Relaxed point defects in GaSiSe3 (R-3)

Each is one defect in a periodic cell, named by the atoms that it adds and removes. Nearby atoms may have rearranged, and its site needn't be the most stable one. Unless it was free, the lattice is the bulk crystal's, which may come from another functional.

One Ga vacancy (Ga9Se30Si10, charge +1), relaxed in r2SCAN+rVV10:
49
Lattice="0 -7.2926 -6.6361 9.4734 -5.4695 0 -3.1578 -9.1158 6.6361" pbc="T T T"
Ga 3.146 -9.107 -6.591
Si -0.012 -7.298 -5.506
Se 8.367 -14.693 -4.977
Se 5.375 -12.779 -5.001
Se 8.351 -10.841 -4.988
Se 5.198 -9.221 -4.968
Se 2.209 -7.285 -4.962
Se 2.044 -10.894 -4.931
Se 1.176 -9.046 -1.773
Se 7.281 -16.396 -1.701
Se 1.114 -12.853 -1.663
Se 7.423 -12.873 -1.737
Se 7.416 -9.037 -1.672
Se 4.252 -7.35 -1.684
Se 0.92 -5.442 -1.701
Se 4.28 -14.469 -1.634
Se 4.105 -10.931 -1.618
Si 6.345 -10.996 -1.179
Si 0.033 -10.891 -1.218
Si 3.164 -16.398 -1.138
Si 3.089 -5.477 -1.147
Ga 6.326 -18.208 -0.042
Ga 0.001 -14.587 -0.02
Ga 6.396 -14.518 -0.018
Ga 3.177 -12.762 0.02
Ga 3.061 -9.063 -0.004
Ga 6.333 -7.315 -0.014
Ga -0.033 -3.774 0.026
Ga 6.31 -3.658 -0.005
Si -0.023 -10.874 1.134
Si 3.167 -16.412 1.153
Si 6.369 -10.929 1.171
Si 3.131 -5.539 1.22
Se -1.094 -12.852 1.588
Se 5.178 -9.023 1.605
Se 5.392 -16.412 1.65
Se 2.041 -14.501 1.684
Se 5.225 -12.846 1.665
Se 2.194 -10.942 1.656
Se -1.152 -9.035 1.71
Se 2.047 -7.427 1.716
Se -0.935 -5.461 1.725
Se 4.1 -14.601 4.949
Se 4.277 -11.015 4.935
Se 1.088 -12.654 5.045
Se -2.027 -11.062 5.005
Se 0.947 -9.1 4.959
Se -2.047 -7.204 4.95
Si 6.324 -14.602 5.48

One Ga vacancy (Ga9Se30Si10, charge -1, atomic moments summing to 1.3 μB), relaxed in r2SCAN+rVV10:
49
Lattice="0 -7.2926 -6.6361 9.4734 -5.4695 0 -3.1578 -9.1158 6.6361" pbc="T T T"
Si -0.012 -7.308 -5.517
Se 8.376 -14.702 -4.98
Se 5.383 -12.761 -5.012
Se 2.044 -10.887 -4.968
Se 8.354 -10.85 -4.983
Se 5.202 -9.222 -4.98
Se 2.212 -7.299 -4.976
Se 7.27 -16.394 -1.673
Se 1.11 -12.856 -1.651
Se 7.412 -12.848 -1.749
Se 1.132 -9.042 -1.744
Se 7.414 -9.035 -1.66
Se 4.261 -7.367 -1.686
Se 0.947 -5.45 -1.742
Se 4.281 -14.473 -1.641
Se 4.085 -10.919 -1.632
Si 6.322 -10.984 -1.153
Si 0.024 -10.9 -1.162
Si 3.163 -16.39 -1.126
Si 3.108 -5.477 -1.15
Ga 6.32 -18.196 -0.003
Ga 0.005 -14.589 -0.009
Ga 6.45 -14.491 -0.017
Ga 3.179 -12.744 0.005
Ga 3.034 -9.043 0.003
Ga 6.317 -7.323 0.005
Ga -0.015 -3.831 0.008
Ga 3.134 -1.839 0.007
Si 3.167 -16.413 1.14
Si -0.027 -10.89 1.14
Si 6.362 -10.922 1.144
Si 3.141 -5.528 1.153
Se -1.089 -12.868 1.617
Se 5.173 -9.025 1.628
Se 5.379 -16.408 1.673
Se 2.043 -14.503 1.685
Se 5.229 -12.845 1.656
Se 2.195 -10.939 1.666
Se -1.152 -9.053 1.73
Se 2.068 -7.404 1.719
Se -0.948 -5.457 1.73
Se 4.106 -14.599 4.946
Se 1.108 -12.661 5.01
Se -2.035 -11.051 4.976
Se 4.281 -11.011 4.952
Se 0.946 -9.107 4.961
Se -2.057 -7.193 4.969
Si 6.326 -14.601 5.49
Ga 3.161 -12.776 6.621

One Ga vacancy (Ga9Se30Si10, charge -3), relaxed in r2SCAN+rVV10:
49
Lattice="0 -7.2926 -6.6361 9.4734 -5.4695 0 -3.1578 -9.1158 6.6361" pbc="T T T"
Si -0.018 -7.318 -5.524
Se 8.389 -14.711 -4.984
Se 5.386 -12.746 -5.018
Se 2.037 -10.887 -5.004
Se 8.351 -10.857 -4.986
Se 5.193 -9.226 -4.99
Se 2.212 -7.317 -4.996
Se 7.41 -12.799 -1.783
Se 0.98 -5.441 -1.797
Se 1.11 -12.879 -1.654
Se 1.075 -9.041 -1.741
Se 4.267 -7.371 -1.681
Se 7.269 -16.375 -1.625
Se 4.297 -14.479 -1.64
Se 4.066 -10.887 -1.643
Se 7.419 -9.035 -1.625
Si 3.115 -5.466 -1.163
Si 3.172 -16.378 -1.117
Si 6.296 -10.978 -1.126
Si 0.041 -10.91 -1.133
Ga 6.317 -18.159 0.035
Ga 0.012 -14.585 -0.011
Ga 6.608 -14.396 -0.02
Ga 3.196 -12.725 -0.04
Ga 2.939 -9 -0.013
Ga 6.298 -7.353 0.048
Ga -0.005 -3.973 0.01
Ga 6.314 -3.668 -0.019
Ga 3.105 -1.868 -0.036
Si 3.172 -16.426 1.141
Si -0.023 -10.92 1.133
Si 6.344 -10.898 1.138
Si 3.146 -5.529 1.102
Se -1.086 -12.897 1.628
Se 5.239 -12.853 1.632
Se 5.361 -16.411 1.71
Se 2.049 -14.512 1.674
Se 2.201 -10.945 1.663
Se 5.127 -9.029 1.653
Se 2.073 -7.37 1.73
Se -1.132 -9.099 1.79
Se -0.988 -5.451 1.778
Se -2.048 -11.037 4.947
Se 4.116 -14.592 4.957
Se 1.136 -12.665 4.976
Se 4.293 -11.003 4.967
Se 0.95 -9.121 4.973
Se -2.065 -7.178 4.982
Si 6.335 -14.596 5.49

One Ga vacancy (Ga9Se30Si10, charge -2, atomic moments summing to 0.6 μB), relaxed in r2SCAN+rVV10:
49
Lattice="0 -7.2926 -6.6361 9.4734 -5.4695 0 -3.1578 -9.1158 6.6361" pbc="T T T"
Si -0.016 -7.313 -5.525
Se 8.377 -14.706 -4.982
Se 5.387 -12.747 -5.007
Se 2.046 -10.889 -4.996
Se 8.351 -10.856 -4.981
Se 5.196 -9.228 -4.99
Se 2.21 -7.311 -4.984
Se 7.422 -12.811 -1.757
Se 0.964 -5.454 -1.761
Se 1.102 -12.877 -1.651
Se 1.118 -9.06 -1.749
Se 4.28 -7.379 -1.692
Se 7.271 -16.387 -1.64
Se 4.285 -14.471 -1.635
Se 4.079 -10.9 -1.641
Se 7.426 -9.032 -1.634
Si 3.129 -5.482 -1.16
Si 3.167 -16.383 -1.115
Si 6.31 -10.972 -1.148
Si 0.038 -10.908 -1.139
Ga 6.314 -18.186 0.029
Ga -0.002 -14.588 -0.006
Ga 6.532 -14.447 -0.028
Ga 3.169 -12.737 -0.023
Ga 2.974 -9.019 -0.017
Ga 6.307 -7.328 0.031
Ga -0.002 -3.888 0.024
Ga 3.114 -1.854 -0.026
Si 3.167 -16.422 1.145
Si -0.025 -10.907 1.141
Si 3.151 -5.53 1.113
Si 6.354 -10.906 1.153
Se -1.092 -12.877 1.642
Se 5.237 -12.85 1.63
Se 5.138 -9.03 1.63
Se 5.366 -16.417 1.697
Se 2.038 -14.509 1.676
Se 2.198 -10.945 1.669
Se 2.082 -7.391 1.718
Se -1.14 -9.066 1.763
Se -0.973 -5.445 1.76
Se 4.11 -14.588 4.948
Se -2.039 -11.038 4.944
Se 1.115 -12.665 4.976
Se 4.286 -11.007 4.966
Se 0.947 -9.117 4.973
Se -2.065 -7.183 4.977
Si 6.328 -14.598 5.488
Ga 3.158 -12.771 6.616

One Si vacancy (Ga10Se30Si9, charge -2), relaxed in r2SCAN+rVV10:
49
Lattice="0 -7.2926 -6.6361 9.4734 -5.4695 0 -3.1578 -9.1158 6.6361" pbc="T T T"
Se 8.453 -11.022 -5.2
Se 2.02 -7.298 -5.214
Se 5.22 -9.221 -5.024
Se 5.378 -12.765 -4.937
Se 2.036 -10.853 -4.937
Se 7.277 -16.416 -1.704
Se 4.256 -14.482 -1.691
Se 1.104 -12.853 -1.676
Se 7.443 -12.863 -1.691
Se 4.095 -10.936 -1.681
Se 1.115 -9.002 -1.669
Se 7.42 -9.039 -1.743
Se 4.293 -7.356 -1.692
Se 0.941 -5.447 -1.662
Si 3.148 -16.424 -1.188
Si 6.325 -10.94 -1.166
Si 0.006 -10.929 -1.138
Si 3.164 -5.454 -1.121
Ga 6.299 -18.327 -0.009
Ga -0.082 -14.638 -0.018
Ga 6.315 -14.626 -0.039
Ga 3.131 -12.778 -0.013
Ga 3.185 -9.092 -0.023
Ga 0.002 -7.254 -0.003
Ga 6.399 -7.237 -0.034
Ga 0.02 -3.55 -0.039
Si 3.156 -16.422 1.072
Si -0.005 -10.936 1.123
Si 6.314 -10.947 1.095
Si 3.174 -5.45 1.14
Se 8.463 -7.247 1.423
Se 5.377 -16.433 1.62
Se 2.025 -14.522 1.646
Se 5.204 -12.874 1.627
Se 2.223 -10.936 1.645
Se 5.216 -9.021 1.632
Se -1.102 -12.838 1.694
Se -1.126 -9.015 1.651
Se 2.062 -7.387 1.651
Se -0.957 -5.461 1.661
Se 4.283 -11.022 4.888
Se 0.943 -9.11 4.889
Se 1.101 -12.657 4.969
Se 4.294 -14.579 5.158
Se -2.137 -10.851 5.154
Se -2.145 -7.335 5.163
Si 6.313 -14.581 6.612
Ga 3.215 -12.796 6.613
Ga -0.055 -10.906 6.604

One Se vacancy (Ga10Se29Si10, charge +2), relaxed in r2SCAN+rVV10:
49
Lattice="0 -7.2926 -6.6361 9.4734 -5.4695 0 -3.1578 -9.1158 6.6361" pbc="T T T"
Ga 6.234 -10.787 -6.418
Si 8.749 -12.764 -5.829
Se 2.065 -10.751 -5.062
Se 5.001 -9.087 -4.961
Se 8.322 -14.754 -4.906
Se 5.359 -12.753 -4.939
Se 8.298 -10.777 -4.886
Se 1.24 -12.717 -1.822
Se 7.227 -16.387 -1.695
Se 4.262 -14.468 -1.661
Se 4.136 -10.94 -1.657
Se 1.102 -8.971 -1.683
Se 0.96 -5.458 -1.694
Se 7.455 -12.837 -1.648
Se 7.418 -8.975 -1.561
Se 4.329 -7.412 -1.641
Si -0.012 -10.897 -1.182
Si 3.18 -16.401 -1.135
Si 6.339 -10.936 -1.07
Si 3.175 -5.513 -1.141
Ga 0.221 -14.339 -0.303
Ga 6.295 -18.162 0.005
Ga 6.331 -14.574 0
Ga 3.233 -12.716 0.032
Ga 3.11 -9.151 -0.029
Ga 0.001 -7.298 0.006
Ga -0.009 -3.721 0.029
Ga 6.173 -7.492 0.211
Si 3.123 -16.379 1.127
Si -0.017 -10.982 1.08
Si 3.141 -5.445 1.12
Si 6.317 -10.973 1.192
Se -1.098 -12.967 1.538
Se 1.948 -14.492 1.626
Se 5.331 -16.42 1.707
Se 5.217 -12.911 1.7
Se 2.19 -10.947 1.654
Se -1.133 -9.08 1.67
Se 2.05 -7.38 1.662
Se -0.923 -5.499 1.716
Se 5.082 -9.127 1.78
Se 1.288 -12.81 4.887
Se -1.929 -11.106 4.915
Se 0.955 -9.116 4.925
Se -1.951 -7.112 4.944
Se 4.243 -11.085 5.033
Se 4.386 -14.596 5.301
Si -2.737 -9.117 5.538
Ga 0.18 -11.159 6.323

One Se vacancy (Ga10Se29Si10, charge -2), loosely relaxed in r2SCAN+rVV10:
49
Lattice="0 -7.2926 -6.6361 9.4734 -5.4695 0 -3.1578 -9.1158 6.6361" pbc="T T T"
Ga 6.245 -10.949 -6.594
Ga 2.911 -8.734 -6.273
Si 0.343 -7.297 -5.159
Se 8.393 -14.71 -5.024
Se 8.288 -10.882 -5.031
Se 5.351 -12.792 -4.897
Se 5.32 -9.229 -4.857
Se 1.949 -10.964 -4.823
Se 1.168 -12.752 -1.826
Se 7.254 -16.428 -1.729
Se 4.275 -14.466 -1.67
Se 7.456 -12.854 -1.681
Se 4.11 -10.934 -1.672
Se 1.106 -8.985 -1.668
Se 7.427 -9.032 -1.664
Se 4.296 -7.335 -1.666
Se 0.966 -5.453 -1.647
Si 3.141 -16.41 -1.206
Si -0.015 -10.903 -1.186
Si 6.332 -10.936 -1.133
Si 3.185 -5.407 -1.08
Ga 0.144 -14.477 -0.373
Ga 6.222 -18.33 0.011
Ga 6.335 -14.642 -0.048
Ga 3.18 -12.778 -0.005
Ga 3.211 -9.091 -0.038
Ga 0.003 -7.257 0.009
Ga 6.387 -7.252 0.018
Ga 0.108 -3.551 -0.044
Si 3.131 -16.469 1.066
Si -0.013 -11.019 1.072
Si 6.308 -10.985 1.123
Si 3.143 -5.476 1.178
Se -1.089 -12.991 1.534
Se 5.366 -16.403 1.594
Se 1.92 -14.58 1.572
Se 5.201 -12.919 1.634
Se 2.201 -11.005 1.624
Se 2.066 -7.456 1.617
Se -1.126 -9.108 1.651
Se 5.197 -9.069 1.665
Se -0.97 -5.535 1.688
Se 0.999 -9.03 4.751
Se -2.178 -11.013 4.856
Se 4.274 -11.011 4.89
Se -2.082 -7.249 5.002
Se 4.155 -14.549 5.075
Se 1.061 -12.579 5.083
Si 6.359 -14.643 5.806

One Se vacancy (Ga10Se29Si10, charge -4), loosely relaxed in r2SCAN+rVV10:
49
Lattice="0 -7.2926 -6.6361 9.4734 -5.4695 0 -3.1578 -9.1158 6.6361" pbc="T T T"
Si 0.391 -7.269 -5.282
Se 8.396 -14.66 -5.062
Se 8.361 -10.879 -5.052
Se 5.353 -12.748 -4.931
Se 1.966 -10.91 -4.871
Se 5.335 -9.191 -4.91
Se 7.304 -16.411 -1.697
Se 4.284 -14.477 -1.657
Se 7.444 -12.84 -1.691
Se 4.077 -10.955 -1.669
Se 1.099 -9.032 -1.656
Se 7.398 -9.043 -1.693
Se 4.273 -7.363 -1.654
Se 0.966 -5.468 -1.658
Se 1.075 -12.91 -1.644
Si 3.114 -16.421 -1.223
Si 0.027 -10.983 -1.111
Si 6.295 -10.94 -1.144
Si 3.186 -5.416 -1.099
Ga 3.152 -19.974 -0.004
Ga 6.369 -18.343 -0.027
Ga 6.303 -14.624 -0.017
Ga 3.03 -12.874 0.017
Ga 3.164 -9.128 -0.013
Ga 0.009 -7.251 0.012
Ga 6.381 -7.244 0.012
Ga 0.089 -3.524 -0.046
Ga -0.164 -17.837 0.107
Ga -0.154 -14.994 0.132
Si 3.172 -16.411 1.051
Si 6.319 -10.966 1.112
Si -0.027 -10.967 1.151
Si 3.142 -5.437 1.157
Se 5.411 -16.42 1.559
Se 5.204 -12.87 1.647
Se 2.217 -10.986 1.633
Se -1.103 -8.998 1.632
Se 2.082 -7.408 1.63
Se 5.204 -9.054 1.667
Se -0.95 -5.456 1.655
Se 2.194 -14.524 1.797
Se -1.135 -12.814 1.754
Se 1.09 -9.145 4.55
Se -2.254 -11.01 4.797
Se -2.193 -7.228 4.835
Se 4.317 -10.999 4.924
Se 1.063 -12.61 5.01
Se 4.094 -14.559 5.075
Si 6.326 -14.581 5.692

One Se vacancy (Ga10Se29Si10, charge -1, atomic moments summing to 0.6 μB), loosely relaxed in r2SCAN+rVV10:
49
Lattice="0 -7.2926 -6.6361 9.4734 -5.4695 0 -3.1578 -9.1158 6.6361" pbc="T T T"
Ga 6.331 -10.966 -6.575
Si 0.337 -7.302 -5.167
Se 8.373 -14.688 -5.003
Se 8.338 -10.872 -5.003
Se 5.353 -12.774 -4.913
Se 1.992 -10.877 -4.911
Se 5.225 -9.206 -4.926
Se 1.165 -12.744 -1.807
Se 7.239 -16.416 -1.704
Se 4.245 -14.46 -1.67
Se 7.439 -12.859 -1.674
Se 4.099 -10.938 -1.662
Se 1.103 -8.981 -1.662
Se 7.416 -9.028 -1.673
Se 4.302 -7.356 -1.657
Se 0.945 -5.454 -1.658
Si 3.137 -16.402 -1.18
Si -0.024 -10.892 -1.168
Si 6.321 -10.937 -1.134
Si 3.157 -5.458 -1.095
Ga 0.11 -14.408 -0.322
Ga 6.247 -18.294 0.01
Ga 6.314 -14.624 -0.028
Ga 3.188 -12.76 0.019
Ga 3.193 -9.099 -0.01
Ga -0.008 -7.269 0.001
Ga 6.38 -7.251 0.026
Ga 0.014 -3.595 -0.003
Si 3.121 -16.44 1.087
Si -0.015 -10.988 1.092
Si 6.303 -10.961 1.125
Si 3.144 -5.462 1.165
Se 5.35 -16.407 1.625
Se 1.923 -14.55 1.593
Se -1.09 -12.963 1.563
Se 2.197 -10.974 1.648
Se 2.051 -7.419 1.641
Se 5.208 -12.897 1.657
Se -1.139 -9.084 1.666
Se 5.19 -9.051 1.676
Se -0.958 -5.504 1.673
Se -2.136 -11.027 4.907
Se 4.261 -11.011 4.918
Se 0.945 -9.05 4.853
Se 1.126 -12.673 4.995
Se -2.087 -7.229 5
Se 4.189 -14.562 5.065
Si 6.38 -14.623 5.812
Ga -0.042 -10.959 6.585

One Se vacancy (Ga10Se29Si10, charge -3, atomic moments summing to 0.7 μB), loosely relaxed in r2SCAN+rVV10:
49
Lattice="0 -7.2926 -6.6361 9.4734 -5.4695 0 -3.1578 -9.1158 6.6361" pbc="T T T"
Si 0.282 -7.272 -5.198
Se 8.33 -14.682 -5.04
Se 8.284 -10.862 -5.039
Se 5.332 -12.735 -4.935
Se 1.976 -10.832 -4.896
Se 5.282 -9.171 -4.941
Se 7.293 -16.428 -1.683
Se 4.326 -14.472 -1.658
Se 1.101 -12.896 -1.697
Se 7.456 -12.843 -1.68
Se 4.093 -10.946 -1.683
Se 7.405 -9.028 -1.679
Se 4.26 -7.341 -1.662
Se 0.949 -5.452 -1.662
Se 1.097 -9.031 -1.642
Si 3.189 -16.422 -1.223
Si 0.025 -10.991 -1.128
Si 6.31 -10.937 -1.143
Si 3.169 -5.397 -1.108
Ga 6.358 -18.331 0.018
Ga -0.064 -15.028 -0.009
Ga 6.335 -14.624 -0.005
Ga 3.059 -12.838 -0.023
Ga 3.165 -9.12 -0.023
Ga 0.005 -7.255 0.01
Ga 6.339 -7.242 0.01
Ga 0.067 -3.544 -0.023
Ga -0.117 -17.805 0.095
Si 3.195 -16.422 1.049
Si -0.022 -11.009 1.133
Si 6.303 -10.963 1.115
Si 3.127 -5.402 1.148
Se 5.412 -16.411 1.614
Se 5.203 -12.884 1.638
Se 2.214 -10.995 1.632
Se 2.066 -7.379 1.621
Se 2.082 -14.554 1.688
Se -1.111 -12.909 1.702
Se 5.178 -9.054 1.664
Se -1.097 -9.047 1.655
Se -0.966 -5.476 1.669
Se 1.147 -9.111 4.559
Se -2.167 -10.981 4.896
Se 4.355 -11.02 4.926
Se -2.123 -7.262 4.935
Se 1.063 -12.585 5.004
Se 4.104 -14.569 5.055
Si 6.302 -14.59 5.767
Ga 3.124 -12.71 6.615

One interstitial Ga atom (Ga11Se30Si10, charge +1), loosely relaxed in r2SCAN+rVV10:
51
Lattice="0 -7.2926 -6.6361 9.4734 -5.4695 0 -3.1578 -9.1158 6.6361" pbc="T T T"
Si 0.011 -7.323 -5.471
Se 5.338 -12.73 -4.97
Se 8.365 -10.861 -4.959
Se 5.241 -9.21 -4.968
Se 2.237 -7.347 -4.975
Se 8.195 -14.509 -4.662
Se 2.275 -10.789 -4.637
Se 7.175 -8.953 -1.873
Se 0.999 -5.694 -1.943
Se 7.254 -16.403 -1.612
Se 4.292 -14.46 -1.621
Se 1.144 -12.866 -1.634
Se 7.45 -12.819 -1.595
Se 4.113 -10.947 -1.561
Se 1.108 -9.053 -1.617
Se 4.239 -7.37 -1.61
Si 3.192 -16.391 -1.102
Si 0.003 -10.971 -1.083
Si 3.12 -5.439 -1.117
Ga 0.008 -3.641 -1.144
Si 6.336 -10.921 -1.044
Ga 3.168 -20.027 0.012
Ga 0.056 -18.198 0.003
Ga 6.319 -18.231 0.038
Ga 0.026 -14.593 0.005
Ga -0.014 -7.358 0.044
Ga 6.249 -7.254 0.046
Ga 6.31 -14.583 0.054
Ga 3.168 -12.765 0.072
Ga 3.144 -9.139 0.056
Si 3.178 -16.394 1.156
Si 0.011 -10.967 1.172
Si 6.318 -10.903 1.231
Si 3.107 -5.45 1.16
Ga 0.002 -3.643 1.187
Se 5.391 -16.407 1.706
Se 2.032 -14.502 1.715
Se -1.092 -12.897 1.684
Se 5.214 -12.852 1.713
Se 2.224 -10.94 1.729
Se -1.116 -9.05 1.697
Se 5.185 -8.992 1.744
Se 2.026 -7.38 1.696
Se -1.006 -5.681 2.01
Se -1.887 -10.844 4.699
Se 4.073 -14.59 4.997
Se 1.075 -12.642 4.985
Se 4.29 -11.025 4.986
Se 0.978 -9.093 4.978
Se -2.076 -7.201 5.048
Si 6.288 -14.607 5.527

One interstitial Ga atom (Ga11Se30Si10, charge +3), relaxed in r2SCAN+rVV10:
51
Lattice="0 -7.2926 -6.6361 9.4734 -5.4695 0 -3.1578 -9.1158 6.6361" pbc="T T T"
Si -0.038 -7.308 -5.462
Se 8.431 -14.75 -4.956
Se 5.439 -12.782 -5.006
Se 2.103 -10.875 -4.972
Se 8.308 -10.846 -4.992
Se 5.168 -9.186 -4.995
Se 2.205 -7.358 -4.959
Ga 3.142 -9.144 -3.35
Se 1.208 -12.828 -1.77
Se 7.238 -16.402 -1.732
Se 7.502 -12.85 -1.694
Se 4.123 -10.878 -1.723
Se 1.147 -9.038 -1.704
Se 7.365 -8.949 -1.749
Se 4.207 -7.367 -1.691
Se 0.889 -5.452 -1.67
Se 4.245 -14.459 -1.636
Si -0.007 -10.975 -1.232
Si 6.368 -10.924 -1.229
Si 3.161 -16.41 -1.102
Si 3.102 -5.426 -1.148
Ga 0.076 -14.451 -0.198
Ga -0.121 -3.586 -0.17
Ga 6.304 -18.213 -0.02
Ga 6.335 -14.601 -0.043
Ga 3.092 -12.888 0.128
Ga 3.131 -9.115 0.125
Ga 6.424 -7.344 0.095
Ga -0.066 -7.118 0.116
Si 0.008 -10.933 1.038
Si 6.279 -10.929 1.044
Si 3.223 -5.511 1.125
Si 3.173 -16.365 1.169
Se -1.077 -12.886 1.571
Se 5.225 -12.869 1.615
Se 2.219 -10.971 1.644
Se -1.106 -9.015 1.613
Se 5.399 -16.41 1.674
Se 1.954 -14.515 1.705
Se 5.19 -9.015 1.651
Se 2.02 -7.38 1.671
Se -0.978 -5.363 1.652
Se 4.14 -14.679 4.941
Se 1.143 -12.677 4.931
Se -2.026 -11.038 4.934
Se 0.949 -9.081 4.927
Se 4.27 -11.038 4.964
Se -2.059 -7.181 4.958
Si 6.362 -14.588 5.536
Ga 3.233 -12.92 6.493
Ga 0.038 -10.915 6.46

One interstitial Ga atom (Ga11Se30Si10, charge -1), relaxed in r2SCAN+rVV10:
51
Lattice="0 -7.2926 -6.6361 9.4734 -5.4695 0 -3.1578 -9.1158 6.6361" pbc="T T T"
Ga 3.134 -8.938 -5.425
Si 0.046 -7.305 -5.379
Se 8.366 -14.701 -4.923
Se 5.379 -12.732 -4.901
Se 8.363 -10.861 -4.917
Se 1.925 -10.955 -4.703
Se 5.436 -9.23 -4.703
Se 1.998 -7.188 -4.256
Se 7.279 -16.392 -1.663
Se 1.152 -12.819 -1.702
Se 4.239 -14.493 -1.633
Se 7.443 -12.834 -1.642
Se 4.102 -10.943 -1.647
Se 1.084 -9.019 -1.551
Se 7.394 -9.006 -1.597
Se 4.261 -7.351 -1.596
Se 0.92 -5.389 -1.582
Si 3.098 -16.444 -1.201
Si 0.01 -10.981 -1.078
Si 6.299 -10.938 -1.088
Si 3.147 -5.411 -1.102
Ga 3.226 -20.042 0.034
Ga 6.429 -18.259 0.008
Ga 6.288 -14.598 0.009
Ga 3.042 -12.842 0.046
Ga 3.152 -9.155 0.016
Ga 0.063 -14.752 0.071
Ga -0.015 -7.306 0.068
Ga 6.308 -7.294 0.082
Ga -0.026 -3.637 0.063
Si 3.115 -16.367 1.094
Si -0.007 -10.975 1.172
Si 6.304 -10.96 1.169
Si 3.188 -5.413 1.159
Se 5.367 -16.435 1.566
Se 2.239 -10.993 1.649
Se 2.097 -7.347 1.641
Se 5.22 -12.881 1.688
Se -1.118 -9.034 1.685
Se 5.175 -9.039 1.715
Se -0.954 -5.474 1.709
Se -1.119 -12.827 1.772
Se 2.24 -14.483 1.91
Se 1.152 -9.08 4.266
Se 1.245 -12.78 4.788
Se -2.282 -11.033 4.751
Se -2.156 -7.183 4.876
Se 4.305 -11.052 5.007
Se 4.123 -14.623 5.118
Ga 0.014 -10.764 5.501
Si 6.372 -14.537 5.6

One interstitial Ga atom (Ga11Se30Si10, charge -3), relaxed in r2SCAN+rVV10:
51
Lattice="0 -7.2926 -6.6361 9.4734 -5.4695 0 -3.1578 -9.1158 6.6361" pbc="T T T"
Ga 6.389 -10.97 -6.619
Ga 3.052 -9.045 -5.492
Si 0.012 -7.374 -5.386
Se 8.403 -10.846 -4.974
Se 5.383 -12.732 -4.939
Se 5.405 -9.226 -4.787
Se 8.213 -14.555 -4.672
Se 2.111 -10.994 -4.405
Se 2.003 -7.245 -4.314
Se 7.289 -16.392 -1.653
Se 1.13 -12.853 -1.673
Se 7.335 -9.003 -1.659
Se 0.924 -5.499 -1.696
Se 4.255 -14.502 -1.638
Se 7.396 -12.796 -1.607
Se 4.097 -10.959 -1.574
Se 1.086 -9.022 -1.566
Se 4.282 -7.361 -1.55
Si 3.111 -16.448 -1.22
Si 0.026 -10.978 -1.085
Si 3.09 -5.451 -1.092
Si 6.304 -10.881 -1.024
Ga 6.436 -18.29 -0.001
Ga 6.317 -14.563 0.01
Ga 3.147 -9.116 0.031
Ga -0.007 -7.185 0.046
Ga 0.049 -14.789 0.053
Ga 3.055 -12.8 0.053
Ga 6.394 -7.352 0.134
Ga 0.062 -3.513 0.115
Si 3.112 -16.371 1.065
Si -0.019 -10.967 1.159
Si 6.334 -10.949 1.231
Si 3.178 -5.38 1.175
Se 5.359 -16.439 1.525
Se -1.072 -8.985 1.641
Se 5.207 -12.887 1.681
Se 2.208 -10.981 1.673
Se 2.1 -7.327 1.662
Se -1.106 -12.834 1.765
Se 5.14 -9.074 1.786
Se -0.967 -5.499 1.82
Se 2.234 -14.5 1.891
Se 1.155 -9.097 4.296
Se -2.214 -10.827 4.361
Se 1.22 -12.837 4.77
Se -2.167 -7.171 4.898
Se 4.306 -11.052 4.993
Se 4.142 -14.646 5.101
Ga -0.071 -10.832 5.426
Si 6.393 -14.585 5.57

One interstitial Ga atom (Ga11Se30Si10, charge +2, atomic moments summing to 0.7 μB), relaxed in r2SCAN+rVV10:
51
Lattice="0 -7.2926 -6.6361 9.4734 -5.4695 0 -3.1578 -9.1158 6.6361" pbc="T T T"
Si -0.034 -7.297 -5.504
Se 8.414 -14.722 -4.961
Se 5.41 -12.767 -4.989
Se 2.052 -10.876 -5.007
Se 8.321 -10.846 -4.995
Se 5.229 -9.214 -5.024
Se 2.204 -7.286 -5.013
Ga 3.156 -9.122 -3.351
Se 7.245 -16.401 -1.712
Se 4.251 -14.463 -1.657
Se 7.48 -12.85 -1.691
Se 1.175 -12.836 -1.748
Se 4.117 -10.942 -1.679
Se 1.1 -9.016 -1.67
Se 7.377 -8.974 -1.73
Se 4.267 -7.354 -1.679
Se 0.914 -5.46 -1.689
Si -0.007 -10.971 -1.193
Si 6.355 -10.931 -1.187
Si 3.122 -5.435 -1.154
Si 3.163 -16.408 -1.131
Ga 0.046 -14.496 -0.153
Ga -0.087 -3.609 -0.133
Ga 6.305 -18.217 -0.025
Ga 6.328 -14.592 -0.033
Ga 3.121 -12.849 0.093
Ga 3.145 -9.124 0.103
Ga 6.396 -7.319 0.078
Ga -0.041 -7.184 0.078
Si 3.174 -16.372 1.135
Si 0.006 -10.939 1.074
Si 6.3 -10.938 1.08
Si 3.202 -5.501 1.112
Se -1.088 -12.882 1.595
Se 5.234 -12.871 1.645
Se -1.118 -9.029 1.641
Se -0.951 -5.395 1.646
Se 5.394 -16.409 1.658
Se 1.99 -14.507 1.691
Se 2.221 -10.965 1.66
Se 5.204 -9.018 1.661
Se 2.034 -7.385 1.669
Se 4.112 -14.656 4.935
Se 1.134 -12.67 4.922
Se -2.039 -11.034 4.925
Se 4.283 -11.027 4.934
Se 0.947 -9.088 4.918
Se -2.072 -7.182 4.939
Si 6.335 -14.585 5.501
Ga 3.212 -12.866 6.513
Ga 0.023 -10.923 6.48
